Relaxed structures from a DFT study of interstitial F in amorphous Ga-Zn oxide (Ga:Zn = 1:1)

They can include metastable forms and reference structures, such as a clean host or a free molecule. Learned potentials proposed many of the starting structures, and made any amorphous part.

A periodic cell (FGa36O90Zn36, charge -1), relaxed in r2SCAN:
163
Lattice="12.6629 0 0 0 12.6629 0 0 0 12.6629" pbc="T T T"
Zn 4.068 6.606 0.008
O 12.034 12.063 0.046
Ga 1.288 5.197 0.084
O 0.943 6.996 0.209
Ga 0.573 10.664 0.285
O 9.284 0.882 0.419
O 6.561 1.547 0.389
O 2.274 11.249 0.449
Zn 7.668 12.46 0.374
Zn 2.33 0.514 0.486
O 3.575 1.97 0.64
Ga 3.819 10.281 0.577
Ga 10.875 0.407 1.144
Ga 12.287 7.91 1.091
O 11.894 1.962 1.226
O 7.959 3.759 1.269
O 0.417 4.178 1.405
O 8.839 6.37 1.397
F 4.797 11.693 1.37
Ga 6.958 6.38 1.488
Ga 7.794 9.499 1.544
Ga 9.522 4.589 1.606
O 0.346 9.513 1.699
O 7.434 11.244 1.817
O 4.208 6.506 2.01
O 6.555 8.179 2.017
O 3.671 9.268 2.085
O 1.417 0.665 2.225
Zn 6.841 2.54 2.203
Ga 3.788 2.301 2.441
O 11.591 6.898 2.401
Ga 0.632 2.398 2.453
O 5.147 3.49 2.45
O 9.39 9.152 2.503
O 10.497 12.212 2.722
Ga 4.858 8.076 2.768
Zn 1.867 9.377 2.922
O 10.556 4.223 3.023
Zn 12.282 5.183 2.99
Zn 9.83 7.294 3.048
Zn 5.999 12.184 2.98
O 2.302 3.131 3.092
Ga 4.662 5.108 3.139
O 6.48 5.664 3.14
O 4.267 0.728 3.309
Ga 2.56 0.026 3.51
O 7.269 1.125 3.506
Ga 10.153 10.523 3.467
Zn 9.053 0.372 3.831
O 2.5 10.903 3.978
O 12.559 2.524 4.191
O 1.399 8.14 4.348
O 8.954 6.347 4.415
O 5.959 10.942 4.466
Ga 7.575 5.222 4.581
O 4.795 8.256 4.595
O 11.528 10.045 4.592
Zn 10.184 3.249 4.674
O 8.109 3.482 4.714
O 3.749 5.306 4.699
O 8.91 11.239 4.659
O 0.63 5.283 4.776
Zn 4.242 10.259 4.84
Zn 1.577 3.477 4.88
Zn 2.305 6.555 5.042
Ga 12.489 8.566 5.145
O 2.13 0.666 5.193
Ga 6.968 2.082 5.155
Zn 12.344 1.024 5.288
O 10.223 1.298 5.292
O 5.283 2.63 5.437
O 11.202 7.284 5.389
Ga 7.444 10.507 5.481
O 7.694 8.65 5.687
Zn 3.823 1.403 5.831
Ga 6.098 7.679 5.804
Zn 1.741 11.441 5.795
Zn 9.252 7.462 5.946
Ga 11.966 5.704 6
O 6.564 5.888 6.002
Zn 4.429 4.254 6.2
O 10.782 4.322 6.24
O 7.601 0.875 6.43
O 2.66 3.162 6.436
O 0.041 12.155 6.373
O 3.225 10.423 6.531
Zn 11.339 10.73 6.468
Ga 9.413 0.614 6.833
O 2.475 7.032 6.964
O 12.594 9.19 6.958
O 4.587 0.126 7.062
O 7.091 10.961 7.225
O 5.355 8.165 7.418
Zn 3.37 8.661 7.362
O 9.95 11.597 7.374
Ga 9.812 4.753 7.732
O 9.32 6.573 7.72
Ga 6.327 12.628 7.658
O 8.279 3.81 7.826
Zn 6.84 5.056 7.845
O 12.24 6.16 7.776
O 5.062 4.309 7.997
Zn 0.59 0.142 8.128
O 0.292 2.118 8.087
Ga 1.872 3.039 8.07
Ga 3.733 11.365 8.111
Ga 12.452 7.933 8.286
Zn 6.544 9.537 8.483
O 9.73 1.31 8.578
Ga 2.292 6.335 8.624
O 2.386 12.44 8.798
O 1.641 4.644 8.92
Zn 5.279 6.864 8.935
O 6.505 1.3 8.989
Zn 5.154 2.66 8.966
O 3.17 9.677 9.039
O 5.395 11.318 9.047
Zn 8.117 2.34 9.094
Zn 11.349 2.267 9.188
Zn 10.252 11.925 9.241
Ga 9.368 7.538 9.279
O 3.146 2.53 9.368
O 10.713 4.294 9.367
O 11.048 8.401 9.418
O 8.14 8.837 9.539
Zn 12.546 5.125 9.593
O 6.889 6.012 9.629
O 1.027 7.362 9.576
O 12.107 12.36 9.579
O 3.696 6.254 9.776
O 5.657 8.502 10.051
Ga 2.825 0.893 10.164
Zn 3.429 4.395 10.48
Ga 4.08 9.208 10.533
O 8.209 3.489 10.839
O 9.365 6.464 10.836
O 10.118 10.796 10.779
Ga 5.608 11.896 10.771
Ga 9.654 4.65 10.887
O 4.448 0.644 11.043
O 5.176 3.424 10.978
Ga 11.337 9.467 10.953
Zn 8.312 10.193 10.98
O 11.481 2.018 11.141
Zn 6.565 4.748 11.06
Zn 6.98 7.601 11.093
Ga 12.427 0.434 11.19
O 7.336 11.818 11.242
Zn 1.513 8.075 11.319
O 0.45 9.758 11.335
O 1.518 0.935 11.426
O 0.202 4.478 11.419
O 4.69 10.554 11.66
O 3.334 8.363 12.015
Ga 5.022 2.032 12.19
O 3.022 5.033 12.276
O 8.014 8.842 12.44
Zn 8.352 2.441 12.489
Ga 11.914 3.26 12.507
O 6.2 6.225 12.457
Zn 9.44 7.456 12.549
O 11.041 8.43 12.481
O 10.341 4.292 12.587

A periodic cell (FGa36O90Zn36, charge -1), relaxed in HSE06:
163
Lattice="12.6629 0 0 0 12.6629 0 0 0 12.6629" pbc="T T T"
Zn 4.06 6.607 0.018
O 12.038 12.064 0.046
Ga 1.281 5.196 0.086
O 0.935 6.992 0.209
Ga 0.567 10.661 0.289
O 9.297 0.867 0.396
O 6.562 1.547 0.38
Zn 7.672 12.46 0.366
Zn 2.343 0.504 0.476
O 2.266 11.237 0.456
O 3.586 1.966 0.618
Ga 3.798 10.254 0.57
Ga 10.877 0.405 1.141
Ga 12.285 7.907 1.091
O 11.899 1.956 1.229
O 7.981 3.733 1.28
O 0.417 4.17 1.402
O 8.831 6.361 1.399
F 4.808 11.626 1.38
Ga 6.953 6.395 1.49
Ga 7.797 9.502 1.55
Ga 9.522 4.587 1.609
O 0.341 9.507 1.695
O 7.446 11.245 1.814
O 4.229 6.504 2.012
O 6.555 8.187 2.022
O 3.651 9.232 2.068
O 1.439 0.667 2.215
Zn 6.826 2.539 2.195
Ga 3.785 2.304 2.416
O 5.137 3.494 2.446
O 11.588 6.89 2.392
Ga 0.64 2.383 2.452
O 9.389 9.157 2.508
O 10.495 12.211 2.718
Ga 4.859 8.078 2.768
Zn 1.86 9.373 2.93
O 10.547 4.224 3.03
Zn 12.277 5.175 2.989
Zn 9.831 7.294 3.042
Zn 6.011 12.179 2.983
O 2.305 3.127 3.076
Ga 4.665 5.107 3.14
O 6.483 5.656 3.131
O 4.278 0.726 3.255
Ga 2.585 0.025 3.494
O 7.277 1.137 3.511
Ga 10.152 10.526 3.468
Zn 9.052 0.367 3.835
O 2.517 10.905 3.963
O 12.58 2.505 4.183
O 8.943 6.363 4.414
O 1.382 8.14 4.357
O 5.967 10.959 4.486
Ga 7.567 5.24 4.58
O 4.815 8.27 4.588
O 11.523 10.042 4.59
Zn 10.143 3.279 4.691
O 8.09 3.501 4.732
O 3.752 5.312 4.693
O 8.911 11.236 4.659
O 0.624 5.275 4.783
Zn 4.25 10.263 4.842
Zn 1.579 3.461 4.869
Zn 2.288 6.546 5.052
O 2.171 0.663 5.171
Ga 6.968 2.084 5.154
Ga 12.476 8.566 5.153
Zn 12.29 1.02 5.279
O 10.21 1.31 5.298
O 5.283 2.622 5.424
O 11.2 7.281 5.392
Ga 7.45 10.518 5.494
O 7.692 8.665 5.706
Zn 3.833 1.401 5.845
Ga 6.101 7.695 5.811
Zn 1.762 11.463 5.775
Ga 11.964 5.706 6.002
O 6.573 5.911 6.002
Zn 9.245 7.458 5.955
Zn 4.42 4.239 6.192
O 10.777 4.333 6.25
O 7.603 0.885 6.431
O 2.651 3.158 6.439
O 0.059 12.167 6.363
O 3.231 10.434 6.531
Zn 11.358 10.743 6.464
Ga 9.408 0.62 6.84
O 2.473 7.038 6.968
O 12.575 9.181 6.964
O 4.596 0.129 7.077
O 7.105 10.977 7.236
O 5.353 8.175 7.419
Zn 3.368 8.67 7.36
O 9.967 11.612 7.368
Ga 9.82 4.762 7.747
O 9.331 6.577 7.733
Ga 6.331 12.634 7.663
O 8.291 3.823 7.84
Zn 6.843 5.053 7.839
O 12.242 6.162 7.772
O 5.072 4.3 7.981
Zn 0.593 0.15 8.129
O 0.298 2.122 8.099
Ga 1.871 3.042 8.073
Ga 3.736 11.367 8.111
Ga 12.439 7.929 8.29
Zn 6.544 9.54 8.483
O 9.732 1.315 8.576
Ga 2.277 6.335 8.619
O 2.393 12.446 8.791
O 1.632 4.646 8.91
Zn 5.272 6.875 8.942
O 6.512 1.308 8.98
Zn 5.15 2.662 8.969
O 3.166 9.681 9.036
O 5.393 11.312 9.046
Zn 8.124 2.346 9.095
Zn 11.353 2.259 9.199
Zn 10.262 11.928 9.238
Ga 9.361 7.533 9.291
O 3.14 2.533 9.37
O 10.715 4.299 9.377
O 11.043 8.386 9.431
O 8.133 8.827 9.55
Zn 12.548 5.125 9.601
O 6.877 6.015 9.622
O 1.02 7.364 9.57
O 12.107 12.382 9.583
O 3.685 6.249 9.756
O 5.648 8.508 10.059
Ga 2.83 0.894 10.156
Zn 3.433 4.403 10.483
Ga 4.072 9.213 10.526
O 8.218 3.493 10.847
O 9.354 6.456 10.841
O 10.12 10.781 10.764
Ga 5.597 11.881 10.77
Ga 9.66 4.647 10.895
O 4.458 0.648 11.023
O 5.179 3.43 10.977
Ga 11.331 9.455 10.959
Zn 8.317 10.185 10.99
Zn 6.573 4.752 11.059
Zn 6.972 7.603 11.091
Ga 12.436 0.436 11.197
O 11.502 2.021 11.152
O 7.317 11.796 11.25
Zn 1.502 8.073 11.32
O 0.437 9.754 11.345
O 1.53 0.914 11.418
O 0.195 4.482 11.429
O 4.653 10.562 11.652
O 3.329 8.363 12.003
Ga 5.031 2.029 12.174
O 3.01 5.043 12.274
Zn 8.361 2.435 12.495
Ga 11.917 3.262 12.518
O 6.206 6.229 12.462
O 11.039 8.42 12.483
O 8.016 8.838 12.452
O 10.344 4.289 12.594
Zn 9.436 7.45 12.553
